Relaxed structures: amorphous W39Ca31Zr30

A learned potential made each cell by melting and quenching, and DFT then relaxed it at 0 K.

A cell of the glass, with its volume free (31 Ca, 39 W and 30 Zr atoms), relaxed in r2SCAN:
100
Lattice="13.7233 0 0 0 13.7233 0 0 0 13.7233" pbc="T T T"
Zr 10.367 0.354 0.063
Zr 11.206 3.495 0.182
W 8.689 7.894 0.388
Zr 5.831 12.277 0.433
Ca 3.564 2.232 0.612
W 6.978 1.28 0.68
Ca 0.559 8.511 0.899
Ca 2.335 12.345 1.1
Ca 0.408 4.725 1.231
Zr 4.57 9.306 1.426
Zr 6.326 6.816 1.482
W 8.887 2.642 1.68
W 8.409 13.054 1.819
Zr 11.002 6.907 1.896
W 7.138 10.029 1.875
Ca 12.344 11.996 1.925
W 8.641 5.262 2.219
Zr 9.603 10.495 2.539
W 10.457 0.771 2.894
Ca 0.001 1.401 2.892
Zr 6.256 3.466 2.878
Zr 5.302 0.39 2.978
W 8.593 7.923 3.06
Zr 11.149 3.702 3.325
Ca 3.354 6.659 3.429
Zr 4.442 11.36 3.425
Ca 1.152 10.026 3.863
W 7.182 12.01 3.899
Zr 7.992 1.096 4.122
Zr 6.147 9.049 4.264
Ca 3.233 3.055 4.371
Zr 6.713 5.986 4.426
W 10.013 6.049 4.523
W 8.682 3.679 4.589
W 9.703 12.412 4.612
Ca 13.377 5.991 4.666
Ca 11.356 9.164 4.795
Ca 2.589 13.286 5.49
W 5.838 0.574 5.735
Zr 10.715 1.355 5.665
W 8.584 7.831 5.706
Ca 12.735 12.559 5.692
W 6.376 3.187 5.773
W 8.396 10.425 5.912
Ca 3.174 8.965 6.185
Ca 13.669 2.737 6.346
Zr 5.557 11.561 6.252
W 10.619 4.105 6.391
W 8.22 13.109 6.613
Ca 4.481 5.547 6.843
W 8.023 5.455 6.804
W 8.393 2.242 7.135
Zr 11.198 6.827 7.133
Zr 6.282 8.353 7.224
Ca 1.155 6.057 7.914
Zr 10.39 11.117 7.87
Ca 3.248 2.087 7.972
Ca 13.659 9.636 8.006
W 10.52 0.149 8.153
W 12.305 4.657 8.25
W 7.345 10.964 8.345
Zr 6.076 0.374 8.42
Zr 9.104 8.304 8.426
Zr 6.418 3.62 8.613
W 10.9 2.602 8.762
W 9.32 4.886 8.924
Ca 3.52 11.425 8.859
Ca 13.506 0.342 9.061
W 6.9 6.362 9.275
W 8.414 13.181 9.431
Ca 3.909 7.726 9.659
W 8.577 2.101 9.918
W 11.514 6.463 9.901
W 11.328 9.038 9.987
W 6.725 8.877 10.14
Ca 4.03 4.24 10.835
Zr 8.967 10.323 10.785
Zr 10.895 12.494 10.773
Ca 13.667 3.833 10.961
Zr 6.337 11.814 11.041
W 7.613 4.452 11.062
Ca 0.52 7.597 11.095
W 10.882 1.518 11.178
W 10.48 4.175 11.194
Zr 9.09 7.188 11.205
Ca 3.186 0.226 11.325
Zr 6.231 1.558 11.415
Ca 0.285 11.177 11.477
W 8.31 13.479 12.112
Zr 6.26 6.715 12.173
Ca 3.709 9.944 12.223
W 8.724 2.522 12.664
Zr 11.641 6.309 12.745
W 6.823 9.35 12.845
Ca 13.56 0.886 12.928
Ca 11.187 9.64 13.13
W 8.903 5.301 13.41
W 8.373 11.3 13.53
Ca 3.286 6.309 13.587
Zr 6.36 3.972 13.67

A cell of the glass, with its volume free (31 Ca, 39 W and 30 Zr atoms), relaxed in r2SCAN:
100
Lattice="13.6455 0 0 0 13.6455 0 0 0 13.6455" pbc="T T T"
Zr 5.923 8.301 0.433
Ca 11.13 6.528 0.716
Zr 8.057 5.6 0.756
Ca 0.015 9.545 0.986
Ca 8.773 2.3 1.216
Ca 12.086 3.13 1.255
Ca 4.707 11.717 1.304
Ca 10.323 10.197 1.599
Ca 13.186 13.202 1.563
Ca 5.608 1.803 1.911
Ca 3.052 8.331 1.923
Ca 2.197 2.877 2.244
W 7.176 9.927 2.176
W 8.305 7.695 2.53
Ca 8.446 12.727 2.721
Ca 5.627 5.921 3.044
Ca 0.252 6.025 2.962
Ca 10.108 5.098 3.897
Ca 2.095 11.427 4.012
Ca 11.085 8.082 4.263
Ca 5.355 12.656 4.438
Zr 5.559 9.146 4.474
W 8.345 9.746 4.519
Ca 12.305 11.159 4.523
Ca 0.52 1.127 4.687
Ca 10.75 1.321 4.669
Ca 7.447 3.526 4.663
Ca 2.928 5.261 5.138
W 7.856 7.22 5.087
Ca 0.976 8.392 5.533
Zr 12.995 4.25 5.754
Ca 4.564 2.303 5.935
Zr 7.745 0.433 6.043
Zr 9.83 11.914 6.347
W 7.102 11.018 6.468
W 9.646 9.025 6.746
Zr 4.172 10.789 6.719
W 6.781 8.524 6.999
Zr 2.621 13.429 6.977
Zr 9.905 3.76 7.137
Zr 12.1 6.774 7.133
W 9.249 6.512 7.188
Zr 1.407 2.843 7.294
Zr 6.37 5.583 7.259
Zr 12.777 12.868 7.294
W 12.261 1.936 7.448
Zr 3.713 7.869 7.36
W 12.086 10.048 7.523
W 1.115 5.779 7.672
W 5.399 13.223 7.721
Zr 1.351 10.881 7.786
W 9.921 0.884 7.941
W 3.492 4.912 8.173
Zr 7.178 2.199 8.503
W 7.889 12.793 8.493
W 12.703 4.065 8.682
W 0.506 8.395 8.771
W 8.6 10.211 8.776
Zr 3.808 1.711 9.163
W 11.043 8.437 9.17
Zr 5.801 10.305 9.183
W 8.13 7.679 9.254
Zr 1.042 0.543 9.374
W 5.464 7.078 9.403
Zr 10.593 12.045 9.403
W 10.624 5.751 9.525
W 3.589 12.401 9.483
W 8.007 4.92 9.598
W 3.081 9.688 9.615
W 9.939 3.065 9.789
W 2.622 6.667 9.853
W 13.349 6.354 9.969
Zr 5.113 4.304 10.143
Zr 1.619 3.864 10.169
Zr 12.005 1.233 10.299
W 6.064 13.575 10.352
W 8.929 0.596 10.537
Ca 13.184 11.082 10.487
W 8.022 11.684 10.975
W 9.747 9.695 11.33
W 7.14 9.055 11.366
Zr 1.376 8.598 11.48
Zr 12.219 4.335 11.568
W 9.531 7.005 11.576
Zr 7.266 2.708 11.697
Zr 4.31 8.172 11.662
Zr 12.083 8.2 11.742
Zr 6.807 6.231 11.827
Zr 5.228 11.24 11.951
W 9.49 4.519 12.128
W 10.198 2.109 12.24
Ca 2.06 11.845 12.326
Ca 4.128 1.138 12.36
Ca 0.698 1.731 12.631
W 7.278 13.484 12.733
Ca 10.538 12.659 12.833
Ca 1.158 5.848 13.019
Ca 4.402 4.803 13.482
W 7.711 10.946 13.509
W 8.579 8.393 13.612

A cell of the glass, with its volume free (31 Ca, 39 W and 30 Zr atoms), relaxed in r2SCAN:
100
Lattice="13.756 0 0 0 13.756 0 0 0 13.756" pbc="T T T"
Zr 3.827 2.26 0
W 10.915 4.09 0.169
W 1.557 6.38 0.171
Zr 9.272 6.81 0.331
Ca 12.714 11.925 0.402
Zr 12.464 6.904 0.747
W 10.885 1.082 0.983
Ca 1.934 9.428 1.117
Ca 8.78 12.158 1.369
Zr 8.299 3.799 1.528
W 13.523 4.514 1.455
Ca 2.772 13.202 1.525
Zr 6.443 1.085 1.661
W 5.398 4.139 1.654
W 2.669 4.544 1.742
W 1.499 2.267 1.809
Zr 4.462 7.038 1.956
W 7.448 6.308 2.292
W 10.448 5.533 2.382
Ca 10.871 9.015 2.632
Zr 7.407 8.887 2.843
W 9.204 1.245 2.887
Zr 1.146 6.813 2.95
W 3.927 2.547 3.079
Zr 11.511 2.956 3.058
Ca 13.35 0.264 3.226
Ca 4.925 10.718 3.472
W 6.993 2.321 4.05
Zr 0.881 3.82 4.075
W 6.223 4.924 4.095
Zr 12.345 5.726 4.085
W 3.512 5.231 4.186
Ca 0.473 10.24 4.249
W 8.929 4.109 4.27
Zr 4.877 0.273 4.394
Zr 7.681 13.274 4.43
Zr 8.805 6.893 4.583
W 5.856 7.462 4.611
Ca 10.868 12.377 4.574
Zr 3.224 8.022 4.706
Zr 2.228 1.33 5.027
W 4.811 3.043 5.587
Zr 9.667 1.772 5.744
Ca 8.314 10.056 5.829
Zr 1.223 6.149 6.094
Ca 11.867 8.385 6.129
W 7.437 3.994 6.409
Ca 2.625 11.944 6.352
W 6.786 1.332 6.582
W 2.525 3.596 6.702
Zr 4.45 5.922 6.663
Ca 13.214 3.334 6.967
Ca 10.383 4.952 6.971
Ca 4.927 9.41 7.053
Zr 5.787 12.552 7.102
Ca 13.712 0.081 7.287
W 4.044 1.062 7.284
Ca 7.318 7.074 7.377
Ca 9.073 12.99 7.993
W 8.601 2.553 8.172
Ca 1.772 8.625 8.431
Zr 5.345 3.441 8.473
W 2.203 5.019 8.671
Ca 12.247 10.835 8.771
W 2.259 2.006 8.925
W 6.304 0.509 9.12
Ca 12.751 6.309 9.142
Zr 11.129 1.662 9.173
Ca 9.66 8.341 9.327
Zr 3.621 13.172 9.442
Zr 8.154 4.974 9.495
Ca 4.916 6.842 9.974
Ca 6.652 10.691 9.966
W 10.743 4.004 10.303
Zr 0.096 3.242 10.419
Zr 8.005 1.989 10.738
W 3.162 3.758 10.709
W 4.801 1.78 10.758
Ca 13.371 13.42 10.797
Zr 1.59 6.122 11.174
W 5.972 4.389 11.275
Ca 2.617 10.826 11.547
W 7.946 6.789 11.603
Ca 9.803 12.991 11.605
Zr 2.185 1.082 11.741
W 10.54 6.159 11.669
Ca 13.315 8.61 11.88
W 10.892 2.24 12.03
W 8.671 4.339 12.35
W 12.861 5.009 12.441
Ca 10.027 9.486 12.529
Ca 5.926 13.264 12.451
Zr 3.774 7.689 12.749
W 1.503 3.784 12.998
W 6.481 2.842 13.12
W 3.991 5.049 13.085
Ca 6.499 9.227 13.492
W 8.783 1.584 13.555
Zr 13.233 1.892 13.605
W 6.493 5.865 13.582

A cell of the glass, with its volume free (31 Ca, 39 W and 30 Zr atoms), relaxed in r2SCAN:
100
Lattice="13.6955 0 0 0 13.6955 0 0 0 13.6955" pbc="T T T"
Ca 11.801 4.733 0.073
W 0.722 3.248 0.606
Ca 4.204 13.324 0.607
Ca 6.787 10.423 0.911
Zr 7.828 4.573 1.057
Zr 9.447 2.34 1.413
Ca 9.865 7.327 1.475
Ca 2.254 10.227 1.469
W 2.896 4.585 1.593
Zr 5.465 2.587 1.735
W 0.846 0.972 1.763
Zr 0.587 6.495 1.831
Zr 3.747 7.357 1.934
Ca 10.669 12.836 2.167
Zr 6.543 7.105 2.421
Ca 12.71 9.372 2.496
W 12.133 1.871 2.578
Ca 7.268 0.093 3.029
W 0.223 3.826 3.01
W 13.678 12.595 3.117
Zr 10.767 4.578 3.275
W 5.048 4.798 3.297
Zr 2.841 2.597 3.479
W 7.721 3.473 3.653
Ca 8.817 9.838 3.691
Zr 2.798 13.162 3.707
W 1.938 8.146 3.95
Ca 4.763 10.2 3.908
W 2.304 5.477 3.966
W 8.34 5.979 4.063
W 0.452 1.444 4.329
W 9.828 1.934 4.274
W 13.244 6.125 4.309
W 1.391 10.704 4.436
W 5.263 2.27 4.602
W 4.356 6.889 4.854
Zr 10.675 7.299 4.891
W 11.752 0.375 4.963
Zr 12.03 11.208 5.036
W 12.014 3.244 5.456
Zr 5.316 13.301 5.683
Zr 13.487 8.615 5.758
W 0.486 12.972 5.771
W 7.548 1.948 5.854
Zr 1.048 3.743 5.9
Ca 8.945 12.56 5.948
Zr 6.371 4.846 6.016
W 3.7 4.212 6.096
W 2.643 1.061 6.17
Zr 9.412 4.525 6.199
Ca 7.18 8.082 6.235
W 12.222 5.779 6.55
Zr 3.041 9.142 6.475
W 2.912 11.973 6.483
Zr 1.68 6.463 6.555
W 10.015 1.621 6.941
W 13.37 1.577 7.071
W 5.141 2.145 7.191
W 0.448 10.891 7.241
W 4.416 6.84 7.591
Ca 10.723 9.436 7.632
Ca 5.804 10.902 7.578
Zr 11.797 12.946 7.658
Zr 7.079 0.241 8.218
W 4.057 13.594 8.375
Zr 7.664 3.228 8.537
Zr 13.544 4.583 8.534
Zr 2.38 2.402 8.642
W 4.901 4.368 8.629
Zr 1.149 13.218 8.647
Zr 11.134 3.262 8.657
W 2.502 5.152 9.038
Zr 7.116 6.249 9.007
Ca 0.753 7.907 9.187
W 5.544 8.507 9.209
W 12.848 1.201 9.454
Ca 10.731 6.486 9.648
Ca 2.891 10.611 9.577
W 5.302 1.856 9.865
Ca 9.775 0.254 10.066
Ca 8.015 10.358 10.152
Ca 12.596 11.301 10.294
Zr 4.435 6.687 10.565
Zr 5.456 12.778 10.668
W 3.766 3.731 11.053
W 6.268 4.52 11.07
Ca 0.433 3.372 11.293
Ca 2.493 0.559 11.463
Ca 9.15 3.576 11.663
Ca 7.532 7.291 12.283
Ca 4.497 9.532 12.32
Zr 5.944 2.385 12.64
Ca 1.988 6.009 12.57
Ca 12.933 8.249 12.569
Ca 11.981 1.137 12.93
Ca 7.935 13.491 13.023
Ca 10.196 10.534 13.112
W 3.157 2.805 13.491
Ca 0.203 12.14 13.504
Zr 5.108 5.253 13.646

A cell of the glass, with its volume free (31 Ca, 39 W and 30 Zr atoms), relaxed in r2SCAN:
100
Lattice="13.7 0 0 0 13.7 0 0 0 13.7" pbc="T T T"
W 2.462 1.237 0.126
Zr 10.281 1.046 0.278
W 5.515 9.822 0.612
Ca 6.674 2.334 0.886
W 0.815 3.568 0.886
W 1.345 12.533 0.886
W 12.529 12.986 0.953
W 12.792 7.86 1.175
Zr 8.048 5.686 1.459
W 3.503 8.492 1.61
W 1.184 9.664 1.764
Zr 4.995 6.395 1.886
Zr 3.381 3.588 1.959
W 12.462 5.077 1.989
W 11.709 10.19 2.02
Zr 9.841 3.737 2.056
Zr 1.597 6.352 2.148
Zr 8.883 9.744 2.149
W 1.215 1.182 2.23
Ca 7.2 12.607 2.163
Zr 12.274 1.909 2.413
Zr 10.52 7.127 2.639
Ca 3.593 11.46 2.61
Zr 10.499 12.533 2.753
Ca 4.249 0.858 3.31
Zr 0.101 12.098 3.392
W 0.518 3.771 3.497
Ca 6.194 9.006 3.585
W 13.394 9.33 3.774
Ca 6.248 4.021 4.121
Ca 8.665 1.495 4.208
Zr 13.21 6.508 4.347
Zr 11.228 4.086 4.638
Ca 2.447 8.607 4.785
Ca 2.92 4.946 5.105
Ca 8.597 6.184 5.144
Ca 10.691 9.798 5.126
Ca 1.511 1.366 5.452
Ca 11.788 0.711 5.688
Ca 7.618 11.804 5.697
W 13.574 4.232 6.145
Ca 3.926 11.633 6.234
Ca 5.375 7.354 6.327
W 13.389 8.483 6.348
Zr 11.506 6.409 6.71
Ca 0.202 11.415 6.833
Ca 5.208 1.481 6.891
W 11.46 3.418 7.329
W 0.731 6.434 7.279
Ca 8.834 1.829 7.773
Ca 8.749 8.564 8.146
Ca 2.383 3.879 8.272
Ca 6.418 4.827 8.286
Zr 1.906 8.749 8.276
Ca 10.442 11.994 8.614
W 3.735 6.838 8.83
Zr 5.144 9.375 8.784
Ca 13.576 0.958 8.994
Zr 12.941 4.698 8.994
Zr 9.874 5.461 9.063
Zr 12.345 8.105 9.12
Ca 6.4 12.441 9.188
Ca 2.861 11.59 9.695
W 13.131 11.382 10.089
Ca 3.607 1.403 10.518
Zr 1.104 6.518 10.537
Zr 6.4 7.277 10.542
Ca 10.81 2.552 10.656
W 3.359 8.476 10.794
Zr 3.93 5.182 10.915
W 0.707 9.408 10.923
Ca 6.917 2.772 10.971
Zr 8.272 9.954 11.128
W 9.835 7.59 11.173
W 11.226 10.061 11.197
W 11.748 5.476 11.338
W 8.532 5.5 11.617
W 5.499 9.834 11.687
Zr 11.735 13.103 11.728
Zr 0.916 3.386 11.771
Ca 8.37 13.354 11.795
Zr 0.984 13.018 11.866
W 12.517 7.887 12.102
W 4.373 7.63 12.946
W 3.734 3.251 12.989
Zr 5.983 5.154 13.026
Zr 2.79 10.462 13.021
Ca 4.964 12.902 13.011
W 9.241 3.688 13.147
W 1.42 8.009 13.221
Zr 13.184 10.506 13.239
W 13.397 1.335 13.339
W 13.657 5.77 13.279
W 2.754 5.583 13.446
Zr 7.461 7.917 13.385
W 11.924 3.554 13.482
W 10.701 6.089 13.614
W 10.361 8.837 13.616
W 7.766 10.8 13.597
W 10.294 11.463 13.597

A cell of the glass, with its volume free (31 Ca, 39 W and 30 Zr atoms), relaxed in r2SCAN:
100
Lattice="13.6831 0 0 0 13.6831 0 0 0 13.6831" pbc="T T T"
Ca 7.352 7.383 0.149
Ca 0.03 7.448 0.299
W 12.913 10.418 0.26
W 5.78 12.326 0.546
W 1.278 12.299 0.785
W 7.958 1.051 0.937
W 12.723 0.928 1.04
Zr 10.429 12.024 0.95
Ca 3.652 7.555 1.143
Ca 9.882 3.645 1.169
Ca 6.319 3.831 1.223
W 3.503 10.775 1.412
W 3.476 0.021 1.508
W 6.088 9.946 1.66
Ca 3.064 3.257 1.965
W 9.093 9.628 1.984
Ca 10.571 6.787 2.087
W 5.715 0.809 2.399
W 11.715 9.645 2.495
Zr 1.053 9.617 2.621
Zr 7.914 12.421 2.704
Zr 10.757 0.764 2.836
Zr 12.989 12.195 2.876
Zr 0.979 0.933 2.958
Ca 13.233 4.052 3.008
Zr 7.93 1.942 3.401
Ca 6.878 6.566 3.443
W 5.086 12.065 3.404
W 2.306 12.047 3.54
W 10.311 11.471 3.923
Zr 7.243 9.683 4.019
Zr 4.003 9.491 4.127
Zr 3.629 0.95 4.342
Ca 3.041 6.204 4.28
Ca 13.299 7.318 4.69
Ca 9.789 4.227 4.923
Ca 5.659 3.467 5.245
W 12.425 10.284 5.171
Ca 9.968 8.411 5.252
Zr 9.575 0.394 5.415
Zr 12.605 1.827 5.376
Zr 6.297 0.057 5.632
W 12.494 12.926 5.627
W 8.021 11.635 5.732
W 1.426 13.366 5.745
Zr 1.294 10.357 5.928
W 3.853 11.991 5.857
Ca 1.844 3.222 6.027
W 5.864 10.273 6.237
W 10.545 11.405 6.655
Ca 5.96 7.041 6.89
Ca 12.457 4.714 7.213
Zr 3.863 0.774 7.473
Ca 1.826 6.915 7.61
Zr 3.687 9.573 7.684
Ca 8.282 2.669 7.793
Zr 11.233 0.526 7.877
Zr 12.181 9.084 7.897
W 8.546 12.894 7.933
Zr 8.37 9.778 7.973
W 13.249 11.83 8.111
W 2.435 12.167 8.181
Zr 0.639 0.765 8.312
Ca 9.431 6.436 8.374
Zr 5.606 11.953 8.361
Ca 4.792 3.411 9.15
W 1.201 9.958 9.073
W 10.644 11.55 9.253
Zr 6.494 0.538 9.824
Ca 1.406 3.661 9.798
Zr 5.878 9.336 9.795
W 10.323 9.082 10.002
Ca 11.514 3.015 10.18
W 3.666 13.667 10.215
Ca 12.973 6.907 10.337
W 8.075 11.496 10.291
Zr 9.511 0.454 10.365
W 3.508 10.826 10.423
W 12.256 13.362 10.394
Ca 6.462 6.254 10.639
Ca 2.812 7.793 10.936
Zr 1.14 12.442 10.856
Zr 12.814 10.182 10.98
W 8.227 9.128 11.345
W 5.76 12.001 11.414
Ca 7.836 2.958 11.881
Ca 10.021 6.064 11.87
W 10.336 11.696 11.858
Ca 3.695 4.625 12.465
W 7.918 13.199 12.61
Ca 1.567 1.362 12.736
W 3.42 12.384 12.725
Zr 5.116 1.056 12.79
Zr 5.013 9.659 12.771
W 12.755 12.767 12.948
Zr 10.576 1.022 13.1
W 1.873 10.155 13.08
Ca 13.091 3.975 13.212
Zr 10.479 9.114 13.159
W 7.977 10.629 13.5
